Relaxed structures: MoTe2 on MoTeS

In the stack, the two sheets are strained by up to about 3% to share a cell.

The stack (Mo25S13Te37), relaxed in r2SCAN+rVV10:
75
Lattice="12.1815 0 0 -6.0907 10.5495 0 0 0 24.5072" pbc="T T F"
Te 7.028 0.27 7.009
Te 3.748 1.082 7.009
Te 0.468 1.894 7.009
Te 9.371 2.705 7.009
Te 6.091 3.517 7.01
Te 2.811 4.328 7.009
Te -0.468 5.139 7.008
Te 8.434 5.951 7.009
Te 5.153 6.762 7.009
Te 1.874 7.574 7.008
Te -1.406 8.385 7.009
Te -4.685 9.197 7.01
Te 4.217 10.008 7.01
Mo 0 -0.001 8.891
Mo 8.901 0.81 8.889
Mo 5.622 1.624 8.889
Mo 2.343 2.435 8.889
Mo -0.937 3.244 8.888
Mo 7.966 4.056 8.889
Mo 4.687 4.87 8.889
Mo 1.406 5.681 8.887
Mo -1.874 6.491 8.888
Mo 7.029 7.304 8.89
Mo 3.748 8.116 8.89
Mo 0.467 8.927 8.888
Mo -2.812 9.739 8.89
S 2.814 4.332 10.346
S -0.467 5.137 10.341
S 1.869 7.577 10.343
S -1.409 8.382 10.347
S 7.024 0.27 10.354
S 3.75 1.083 10.354
S 0.473 1.894 10.351
S 9.371 2.702 10.353
S 6.092 3.517 10.356
S 8.434 5.947 10.351
S 5.153 6.765 10.352
S -4.685 9.196 10.355
S 4.214 10.01 10.354
Te 2.34 0.171 13.903
Te 8.433 0.171 13.904
Te -0.71 1.929 13.906
Te 5.387 1.928 13.902
Te 2.338 3.683 13.91
Te 8.428 3.688 13.904
Te -0.707 5.447 13.914
Te 5.387 5.44 13.904
Te -3.75 7.206 13.905
Te 2.344 7.2 13.912
Te -0.701 8.965 13.908
Te 5.387 8.96 13.903
Mo 0.31 0.17 15.711
Mo 6.402 0.171 15.713
Mo 3.356 1.927 15.712
Mo 9.445 1.929 15.713
Mo 0.309 3.686 15.713
Mo 6.4 3.686 15.713
Mo -2.737 5.446 15.713
Mo 3.356 5.443 15.713
Mo 0.311 7.204 15.714
Mo 6.4 7.203 15.711
Mo -2.735 8.962 15.712
Mo 3.357 8.962 15.712
Te 2.34 0.17 17.516
Te 8.431 0.17 17.517
Te -0.705 1.928 17.516
Te 5.385 1.928 17.516
Te 2.34 3.687 17.517
Te 8.431 3.687 17.517
Te -0.705 5.445 17.517
Te 5.386 5.445 17.517
Te -3.751 7.203 17.516
Te 2.34 7.203 17.517
Te -0.705 8.961 17.517
Te 5.386 8.961 17.516
